Relaxed structures from a DFT study of AlFI adsorbed on Al/Rh-terminated RhAl(110)

They can include metastable forms and reference structures, such as a clean host or a free molecule. Learned potentials proposed many of the starting structures, and made any amorphous part.

A slab (Al33FIRh32), relaxed in rev-vdW-DF2 with the first 32 atoms held:
67
Lattice="10.3569 0 0 -3.4523 9.7646 0 0 0 22.5" pbc="T T F"
Rh 0.863 1.221 6
Al 3.452 1.221 6
Rh 6.042 1.221 6
Al 8.631 1.221 6
Al 0 3.662 6
Rh 2.589 3.662 6
Al 5.178 3.662 6
Rh 7.768 3.662 6
Rh -0.863 6.103 6
Al 1.726 6.103 6
Rh 4.315 6.103 6
Al 6.905 6.103 6
Al -1.726 8.544 6
Rh 0.863 8.544 6
Al 3.452 8.544 6
Rh 6.042 8.544 6
Al 0 0 8.114
Rh 2.589 0 8.114
Al 5.178 0 8.114
Rh 7.768 0 8.114
Rh -0.863 2.441 8.114
Al 1.726 2.441 8.114
Rh 4.315 2.441 8.114
Al 6.905 2.441 8.114
Al -1.726 4.882 8.114
Rh 0.863 4.882 8.114
Al 3.452 4.882 8.114
Rh 6.042 4.882 8.114
Rh -2.589 7.324 8.114
Al 0 7.324 8.114
Rh 2.589 7.324 8.114
Al 5.179 7.324 8.114
Rh 0.872 1.216 10.183
Rh 6.039 1.221 10.187
Al 8.63 1.224 10.242
Al 5.164 3.642 10.239
Al 0.001 3.66 10.242
Rh 2.591 3.659 10.187
Rh 7.748 3.671 10.191
Rh -0.879 6.117 10.2
Al 1.73 6.103 10.242
Rh 4.33 6.088 10.19
Al 3.45 8.544 10.242
Rh 6.06 8.533 10.2
Rh 0.856 8.551 10.183
Al 3.455 1.224 10.257
Al 6.914 6.116 10.266
Al -1.722 8.55 10.263
Rh 7.769 0.006 12.243
Rh -0.855 2.434 12.242
Rh 0.869 4.885 12.243
Rh 2.581 7.328 12.242
Rh 2.595 0.008 12.262
Rh 4.324 2.453 12.265
Rh 6.041 4.882 12.314
Al 5.191 0.007 12.438
Al 10.34 0.019 12.406
Al 1.729 2.454 12.438
Al -1.702 4.843 12.395
Rh -2.581 7.333 12.35
Al 0.025 7.314 12.407
Al 5.135 7.331 12.395
Al 6.92 2.446 12.455
Al 3.451 4.898 12.454
Al 6.266 5.207 14.617
I -2.589 7.353 15.165
F 5.821 4.584 16.092

A slab (Al33FIRh32), relaxed in rev-vdW-DF2 with the first 32 atoms held:
67
Lattice="10.3569 0 0 -3.4523 9.7646 0 0 0 22.5" pbc="T T F"
Rh 0.863 1.221 6
Al 3.452 1.221 6
Rh 6.042 1.221 6
Al 8.631 1.221 6
Al 0 3.662 6
Rh 2.589 3.662 6
Al 5.178 3.662 6
Rh 7.768 3.662 6
Rh -0.863 6.103 6
Al 1.726 6.103 6
Rh 4.315 6.103 6
Al 6.905 6.103 6
Al -1.726 8.544 6
Rh 0.863 8.544 6
Al 3.452 8.544 6
Rh 6.042 8.544 6
Al 0 0 8.114
Rh 2.589 0 8.114
Al 5.178 0 8.114
Rh 7.768 0 8.114
Rh -0.863 2.441 8.114
Al 1.726 2.441 8.114
Rh 4.315 2.441 8.114
Al 6.905 2.441 8.114
Al -1.726 4.882 8.114
Rh 0.863 4.882 8.114
Al 3.452 4.882 8.114
Rh 6.042 4.882 8.114
Rh -2.589 7.324 8.114
Al 0 7.324 8.114
Rh 2.589 7.324 8.114
Al 5.179 7.324 8.114
Rh 0.869 1.223 10.197
Al 3.461 1.231 10.242
Rh 6.045 1.211 10.194
Al 8.625 1.224 10.244
Rh 2.587 3.661 10.182
Al 5.172 3.666 10.25
Rh 7.778 3.662 10.194
Rh -0.875 6.106 10.198
Al 1.731 6.1 10.244
Rh 4.316 6.105 10.182
Al 6.897 6.091 10.241
Al -1.718 8.538 10.247
Rh 6.042 8.538 10.197
Rh 0.856 8.554 10.198
Al 0 3.663 10.263
Al 3.451 8.543 10.263
Rh 7.749 0.059 12.302
Rh 4.294 2.436 12.257
Rh 9.432 2.439 12.302
Rh 0.876 4.873 12.254
Rh 6.04 4.904 12.257
Rh -2.577 7.343 12.316
Rh 2.603 7.315 12.254
Rh -0.877 9.747 12.316
Al -3.45 9.763 12.308
Al 1.719 2.43 12.44
Al 6.835 2.491 12.392
Al 3.457 4.879 12.438
Al 0.049 7.289 12.38
Al 5.187 7.333 12.44
Al -1.729 4.901 12.478
Al 1.707 9.761 12.478
Al -1.766 8.572 14.258
I 8.944 0.998 14.645
F -1.7 8.526 15.916

A slab (Al33FIRh32), relaxed in rev-vdW-DF2 with the first 32 atoms held:
67
Lattice="10.3569 0 0 -3.4523 9.7646 0 0 0 22.5" pbc="T T F"
Rh 0.863 1.221 6
Al 3.452 1.221 6
Rh 6.042 1.221 6
Al 8.631 1.221 6
Al 0 3.662 6
Rh 2.589 3.662 6
Al 5.178 3.662 6
Rh 7.768 3.662 6
Rh -0.863 6.103 6
Al 1.726 6.103 6
Rh 4.315 6.103 6
Al 6.905 6.103 6
Al -1.726 8.544 6
Rh 0.863 8.544 6
Al 3.452 8.544 6
Rh 6.042 8.544 6
Al 0 0 8.114
Rh 2.589 0 8.114
Al 5.178 0 8.114
Rh 7.768 0 8.114
Rh -0.863 2.441 8.114
Al 1.726 2.441 8.114
Rh 4.315 2.441 8.114
Al 6.905 2.441 8.114
Al -1.726 4.882 8.114
Rh 0.863 4.882 8.114
Al 3.452 4.882 8.114
Rh 6.042 4.882 8.114
Rh -2.589 7.324 8.114
Al 0 7.324 8.114
Rh 2.589 7.324 8.114
Al 5.179 7.324 8.114
Rh 0.854 1.226 10.183
Al 3.453 1.217 10.242
Rh 6.044 1.22 10.186
Rh 2.571 3.673 10.2
Al 5.181 3.661 10.242
Rh 7.775 3.655 10.183
Rh -0.847 6.089 10.2
Rh 4.301 6.118 10.191
Al 6.901 6.103 10.242
Al -1.727 8.546 10.242
Rh 0.882 8.535 10.19
Rh 6.04 8.547 10.187
Al 3.466 8.564 10.238
Al 8.628 1.217 10.257
Al -0.004 3.656 10.263
Al 1.717 6.09 10.266
Rh 2.582 0.007 12.242
Rh 4.315 2.435 12.243
Rh 6.05 4.877 12.242
Rh 7.762 7.321 12.243
Rh 9.488 2.433 12.262
Rh 2.591 7.324 12.314
Rh 4.307 9.753 12.265
Al 1.743 2.422 12.407
Al 6.893 2.434 12.438
Rh 0.856 4.872 12.35
Al 3.496 4.873 12.395
Al 8.607 4.892 12.406
Al -0.023 7.363 12.395
Al 6.902 9.751 12.438
Al 5.18 7.308 12.454
Al 1.711 9.759 12.454
Al 2.356 7.009 14.617
I 0.852 4.864 15.165
F 2.784 7.642 16.092

A slab (Al33FIRh32), relaxed in rev-vdW-DF2 with the first 32 atoms held:
67
Lattice="10.3569 0 0 -3.4523 9.7646 0 0 0 22.5" pbc="T T F"
Rh 0.863 1.221 6
Al 3.452 1.221 6
Rh 6.042 1.221 6
Al 8.631 1.221 6
Al 0 3.662 6
Rh 2.589 3.662 6
Al 5.178 3.662 6
Rh 7.768 3.662 6
Rh -0.863 6.103 6
Al 1.726 6.103 6
Rh 4.315 6.103 6
Al 6.905 6.103 6
Al -1.726 8.544 6
Rh 0.863 8.544 6
Al 3.452 8.544 6
Rh 6.042 8.544 6
Al 0 0 8.114
Rh 2.589 0 8.114
Al 5.178 0 8.114
Rh 7.768 0 8.114
Rh -0.863 2.441 8.114
Al 1.726 2.441 8.114
Rh 4.315 2.441 8.114
Al 6.905 2.441 8.114
Al -1.726 4.882 8.114
Rh 0.863 4.882 8.114
Al 3.452 4.882 8.114
Rh 6.042 4.882 8.114
Rh -2.589 7.324 8.114
Al 0 7.324 8.114
Rh 2.589 7.324 8.114
Al 5.179 7.324 8.114
Rh 0.862 1.229 10.203
Al 3.453 1.22 10.245
Rh 6.05 1.216 10.182
Al 8.629 1.214 10.242
Rh 2.581 3.66 10.203
Al 5.178 3.665 10.234
Rh 7.769 3.659 10.182
Rh -0.86 6.102 10.182
Al 1.731 6.107 10.242
Rh 4.308 6.108 10.187
Al 6.9 6.106 10.242
Al -1.729 8.543 10.234
Rh 0.87 8.537 10.182
Rh 6.035 8.549 10.187
Al 0.004 3.659 10.259
Al 3.452 8.544 10.252
Rh 4.348 2.443 12.23
Rh 6.026 4.886 12.239
Rh 7.759 7.337 12.239
Rh -0.854 9.734 12.23
Rh 7.773 0.012 12.259
Rh -0.856 2.471 12.291
Rh 0.838 4.866 12.291
Rh 2.58 7.315 12.259
Al 5.179 0 12.415
Al 8.592 4.91 12.406
Al 5.177 7.325 12.43
Al 0.003 0.028 12.455
Al 6.933 2.459 12.469
Al 3.427 4.871 12.455
Al -0.007 7.29 12.469
Al 1.817 2.377 12.629
Al 0.084 3.604 14.335
F 1.552 2.564 14.55
I -0.889 4.292 16.526

A slab (Al33FIRh32), relaxed in rev-vdW-DF2 with the first 32 atoms held:
67
Lattice="10.3569 0 0 -3.4523 9.7646 0 0 0 22.5" pbc="T T F"
Rh 0.863 1.221 6
Al 3.452 1.221 6
Rh 6.042 1.221 6
Al 8.631 1.221 6
Al 0 3.662 6
Rh 2.589 3.662 6
Al 5.178 3.662 6
Rh 7.768 3.662 6
Rh -0.863 6.103 6
Al 1.726 6.103 6
Rh 4.315 6.103 6
Al 6.905 6.103 6
Al -1.726 8.544 6
Rh 0.863 8.544 6
Al 3.452 8.544 6
Rh 6.042 8.544 6
Al 0 0 8.114
Rh 2.589 0 8.114
Al 5.178 0 8.114
Rh 7.768 0 8.114
Rh -0.863 2.441 8.114
Al 1.726 2.441 8.114
Rh 4.315 2.441 8.114
Al 6.905 2.441 8.114
Al -1.726 4.882 8.114
Rh 0.863 4.882 8.114
Al 3.452 4.882 8.114
Rh 6.042 4.882 8.114
Rh -2.589 7.324 8.114
Al 0 7.324 8.114
Rh 2.589 7.324 8.114
Al 5.179 7.324 8.114
Rh 0.839 1.235 10.189
Al 3.438 1.224 10.237
Rh 6.058 1.204 10.211
Rh 7.789 3.645 10.189
Al 0.011 3.679 10.241
Rh 2.582 3.67 10.186
Al 5.176 3.67 10.232
Rh -0.854 6.1 10.187
Rh 4.298 6.121 10.191
Al 6.913 6.091 10.235
Al -1.721 8.544 10.234
Rh 0.881 8.532 10.184
Rh 6.015 8.552 10.216
Al 8.622 1.209 10.281
Al 1.724 6.102 10.262
Al 3.454 8.548 10.252
Rh 2.589 0.001 12.231
Rh 4.286 2.458 12.241
Rh 6.032 4.887 12.226
Rh -2.573 7.31 12.238
Rh 9.489 2.437 12.315
Rh 0.855 4.872 12.271
Rh 2.59 7.4 12.297
Rh 7.756 0.028 12.443
Al 5.106 0.054 12.405
Al 6.843 2.496 12.38
Al 3.459 4.893 12.405
Al -0.008 7.337 12.424
Al 5.247 7.271 12.428
Al -3.393 9.731 12.378
Al 1.713 2.424 12.476
Al 8.611 4.87 12.471
Al 8.757 1.446 14.304
I 3.595 8.184 14.719
F 8.7 1.36 15.96

A slab (Al33FIRh32), relaxed in rev-vdW-DF2 with the first 32 atoms held:
67
Lattice="10.3569 0 0 -3.4523 9.7646 0 0 0 22.5" pbc="T T F"
Rh 0.863 1.221 6
Al 3.452 1.221 6
Rh 6.042 1.221 6
Al 8.631 1.221 6
Al 0 3.662 6
Rh 2.589 3.662 6
Al 5.178 3.662 6
Rh 7.768 3.662 6
Rh -0.863 6.103 6
Al 1.726 6.103 6
Rh 4.315 6.103 6
Al 6.905 6.103 6
Al -1.726 8.544 6
Rh 0.863 8.544 6
Al 3.452 8.544 6
Rh 6.042 8.544 6
Al 0 0 8.114
Rh 2.589 0 8.114
Al 5.178 0 8.114
Rh 7.768 0 8.114
Rh -0.863 2.441 8.114
Al 1.726 2.441 8.114
Rh 4.315 2.441 8.114
Al 6.905 2.441 8.114
Al -1.726 4.882 8.114
Rh 0.863 4.882 8.114
Al 3.452 4.882 8.114
Rh 6.042 4.882 8.114
Rh -2.589 7.324 8.114
Al 0 7.324 8.114
Rh 2.589 7.324 8.114
Al 5.179 7.324 8.114
Rh 0.88 1.203 10.191
Rh 6.033 1.223 10.187
Al 8.623 1.232 10.235
Al 5.168 3.645 10.241
Al 0.003 3.654 10.232
Rh 2.596 3.653 10.186
Rh 7.747 3.679 10.189
Rh -0.879 6.12 10.211
Al 1.74 6.1 10.237
Rh 4.339 6.089 10.189
Al 3.447 8.544 10.234
Rh 6.068 8.536 10.216
Rh 0.845 8.556 10.184
Al 3.455 1.222 10.262
Al 6.914 6.115 10.281
Al -1.728 8.54 10.252
Rh 7.752 0.014 12.239
Rh -0.853 2.437 12.226
Rh 0.892 4.865 12.241
Rh 2.59 7.323 12.231
Rh 4.324 2.452 12.271
Rh 6.046 4.886 12.315
Rh -0.864 9.689 12.297
Al 10.289 0.052 12.428
Al 1.719 2.431 12.405
Al -1.664 4.828 12.381
Rh -2.578 7.296 12.443
Al 0.072 7.27 12.405
Al 5.119 7.358 12.377
Al 1.734 9.751 12.423
Al 6.924 2.454 12.471
Al 3.466 4.9 12.476
Al 6.777 5.878 14.305
I -1.863 8.898 14.72
F 6.831 5.964 15.96
